Relaxed surfaces of Al4LiSrNi15Co25B12 (R3m)

Miller indices refer to the conventional cell with roughly a = 7.4 Å, c = 36.4 Å. A slab's termination, or an adsorbate's site, needn't be the most stable one. Unless it was free, the lattice is the bulk crystal's, which may come from another functional.

A (0001) slab (4 Al, 12 B, 25 Co, 1 Li, 15 Ni and 1 Sr atoms, net moment 32.5 μB), relaxed in RPBE with the first 41 atoms held:
58
Lattice="7.507 0 0 -3.7535 6.5012 0 0 0 26.8919" pbc="T T F"
Al 0 0 6.229
Co 2.53 0.049 6.61
Co 4.977 0.049 6.61
Co 1.308 2.167 6.61
Co 6.199 2.167 6.61
Co 2.531 4.285 6.61
Co 4.976 4.285 6.61
Ni 0 4.334 7.266
Al 3.753 2.167 7.702
B 0 2.395 8.161
B -1.679 5.304 8.161
B 1.679 5.304 8.161
Co 1.245 0.719 8.591
Co 6.262 0.719 8.591
Co 3.753 5.064 8.591
Ni -1.782 3.305 8.808
Ni 1.782 3.305 8.808
Ni 0 6.392 8.808
Ni 0 2.297 10.242
Ni -1.764 5.353 10.242
Ni 1.764 5.353 10.242
Co 2.489 1.437 10.517
Co 5.018 1.437 10.517
Co 3.753 3.627 10.517
B -1.704 3.35 10.926
B 1.704 3.35 10.926
B 0 6.302 10.926
Al 0 0 11.062
Co 0 4.334 11.63
Co -1.203 2.165 12.56
Co 1.203 2.165 12.56
Li 3.753 2.167 12.578
Co -2.481 4.377 12.56
Co 2.481 4.377 12.56
Co -1.277 6.461 12.56
Co 1.277 6.461 12.56
Ni 0 0 13.508
Al 0 4.334 14.023
B 1.725 0.996 14.221
B 5.782 0.996 14.221
B 3.753 4.51 14.221
Co 3.753 0.707 14.639
Co 2.489 2.897 14.639
Co 5.018 2.897 14.639
Ni 0 2.052 14.869
Ni -1.976 5.475 14.869
Ni 1.976 5.475 14.869
Ni 1.742 1.006 16.294
Ni 5.765 1.006 16.294
Ni 3.753 4.489 16.294
Co -1.219 3.63 16.525
Co 1.219 3.63 16.525
Co 0 5.742 16.525
B 0 1.941 16.945
B -2.073 5.531 16.945
B 2.073 5.531 16.945
Ni 0 0 17.622
Sr 3.753 2.167 18.045

A (0001) slab with H added as an adsorbate (4 Al, 12 B, 25 Co, 1 H, 1 Li, 15 Ni and 1 Sr atoms, net moment 32.1 μB), relaxed in RPBE with the first 40 atoms held:
59
Lattice="7.507 0 0 -3.7535 6.5012 0 0 0 26.8919" pbc="T T F"
Sr 3.753 2.167 6.356
Ni 0 0 6.779
B 0 1.939 7.449
B -2.075 5.532 7.449
B 2.075 5.532 7.449
Co -1.22 3.63 7.861
Co 1.22 3.63 7.861
Co 0 5.743 7.861
Ni 1.743 1.007 8.111
Ni 5.764 1.007 8.111
Ni 3.753 4.488 8.111
Ni 0 2.087 9.516
Ni -1.946 5.458 9.516
Ni 1.946 5.458 9.516
Co 3.753 0.658 9.797
Co 2.446 2.922 9.797
Co 5.061 2.922 9.797
B 1.725 0.996 10.171
B 5.782 0.996 10.171
B 3.753 4.51 10.171
Al 0 4.334 10.369
Ni 0 0 10.884
Co -1.203 2.165 11.832
Co 1.203 2.165 11.832
Li 3.753 2.167 11.814
Co -2.481 4.377 11.832
Co 2.481 4.377 11.832
Co -1.277 6.461 11.832
Co 1.277 6.461 11.832
Co 0 4.334 12.762
Al 0 0 13.33
B -1.704 3.35 13.466
B 1.704 3.35 13.466
B 0 6.302 13.466
Co 2.489 1.437 13.875
Co 5.018 1.437 13.875
Co 3.753 3.627 13.875
Ni 0 2.297 14.15
Ni -1.764 5.353 14.15
Ni 1.764 5.353 14.15
Ni -1.77 3.312 15.586
Ni 1.77 3.312 15.586
Ni 0 6.379 15.577
Co 1.246 0.72 15.801
Co 6.261 0.72 15.801
Co 3.753 5.057 15.799
B 0 2.408 16.237
B -1.693 5.308 16.231
B 1.693 5.308 16.231
Al 3.753 2.149 16.662
Ni 0 4.335 17.174
Co 2.518 0.033 17.791
Co 4.989 0.033 17.791
Co 1.311 2.146 17.778
Co 6.196 2.146 17.778
Co 2.553 4.256 17.78
Co 4.954 4.256 17.78
Al 3.753 6.489 18.159
H 0 5.53 18.478

A (0001) slab with H added as an adsorbate (4 Al, 12 B, 25 Co, 1 H, 1 Li, 15 Ni and 1 Sr atoms, net moment 32 μB), relaxed in RPBE with the first 40 atoms held:
59
Lattice="7.507 0 0 -3.7535 6.5012 0 0 0 26.8919" pbc="T T F"
Sr 3.753 2.167 6.356
Ni 0 0 6.779
B 0 1.939 7.449
B -2.075 5.532 7.449
B 2.075 5.532 7.449
Co -1.22 3.63 7.861
Co 1.22 3.63 7.861
Co 0 5.743 7.861
Ni 1.743 1.007 8.111
Ni 5.764 1.007 8.111
Ni 3.753 4.488 8.111
Ni 0 2.087 9.516
Ni -1.946 5.458 9.516
Ni 1.946 5.458 9.516
Co 3.753 0.658 9.797
Co 2.446 2.922 9.797
Co 5.061 2.922 9.797
B 1.725 0.996 10.171
B 5.782 0.996 10.171
B 3.753 4.51 10.171
Al 0 4.334 10.369
Ni 0 0 10.884
Co -1.203 2.165 11.832
Co 1.203 2.165 11.832
Li 3.753 2.167 11.814
Co -2.481 4.377 11.832
Co 2.481 4.377 11.832
Co -1.277 6.461 11.832
Co 1.277 6.461 11.832
Co 0 4.334 12.762
Al 0 0 13.33
B -1.704 3.35 13.466
B 1.704 3.35 13.466
B 0 6.302 13.466
Co 2.489 1.437 13.875
Co 5.018 1.437 13.875
Co 3.753 3.627 13.875
Ni 0 2.297 14.15
Ni -1.764 5.353 14.15
Ni 1.764 5.353 14.15
Ni -1.783 3.309 15.582
Ni 1.783 3.309 15.582
Ni 0 6.388 15.577
Co 1.248 0.718 15.81
Co 6.258 0.718 15.81
Co 3.753 5.061 15.799
B 0 2.398 16.229
B -1.681 5.319 16.238
B 1.681 5.319 16.238
Al 3.753 2.161 16.656
Ni 0 4.325 17.103
Co 2.533 0.067 17.803
Co 4.974 0.067 17.803
Co 1.31 2.17 17.778
Co 6.197 2.17 17.778
Co 2.534 4.278 17.775
Co 4.973 4.278 17.775
Al 0 0.002 18.144
H 0 6.358 18.913

A (0001) slab with H added as an adsorbate (4 Al, 12 B, 25 Co, 1 H, 1 Li, 15 Ni and 1 Sr atoms, net moment 32.8 μB), relaxed in RPBE with the first 41 atoms held:
59
Lattice="7.507 0 0 -3.7535 6.5012 0 0 0 26.8919" pbc="T T F"
Al 0 0 6.229
Co 2.53 0.049 6.61
Co 4.977 0.049 6.61
Co 1.308 2.167 6.61
Co 6.199 2.167 6.61
Co 2.531 4.285 6.61
Co 4.976 4.285 6.61
Ni 0 4.334 7.266
Al 3.753 2.167 7.702
B 0 2.395 8.161
B -1.679 5.304 8.161
B 1.679 5.304 8.161
Co 1.245 0.719 8.591
Co 6.262 0.719 8.591
Co 3.753 5.064 8.591
Ni -1.782 3.305 8.808
Ni 1.782 3.305 8.808
Ni 0 6.392 8.808
Ni 0 2.297 10.242
Ni -1.764 5.353 10.242
Ni 1.764 5.353 10.242
Co 2.489 1.437 10.517
Co 5.018 1.437 10.517
Co 3.753 3.627 10.517
B -1.704 3.35 10.926
B 1.704 3.35 10.926
B 0 6.302 10.926
Al 0 0 11.062
Co 0 4.334 11.63
Co -1.203 2.165 12.56
Co 1.203 2.165 12.56
Li 3.753 2.167 12.578
Co -2.481 4.377 12.56
Co 2.481 4.377 12.56
Co -1.277 6.461 12.56
Co 1.277 6.461 12.56
Ni 0 0 13.508
Al 0 4.334 14.023
B 1.725 0.996 14.221
B 5.782 0.996 14.221
B 3.753 4.51 14.221
Co 3.754 0.702 14.654
Co 2.485 2.9 14.654
Co 5.023 2.9 14.654
Ni 0 2.05 14.867
Ni -1.978 5.476 14.867
Ni 1.978 5.476 14.867
Ni 1.745 1.008 16.291
Ni 5.761 1.008 16.292
Ni 3.753 4.485 16.292
Co -1.226 3.627 16.573
Co 1.226 3.626 16.572
Co 0 5.749 16.572
B 0 1.91 16.925
B -2.1 5.546 16.925
B 2.099 5.546 16.925
Ni 0 0 17.63
H 0.001 4.335 17.579
Sr 3.753 2.167 18.057
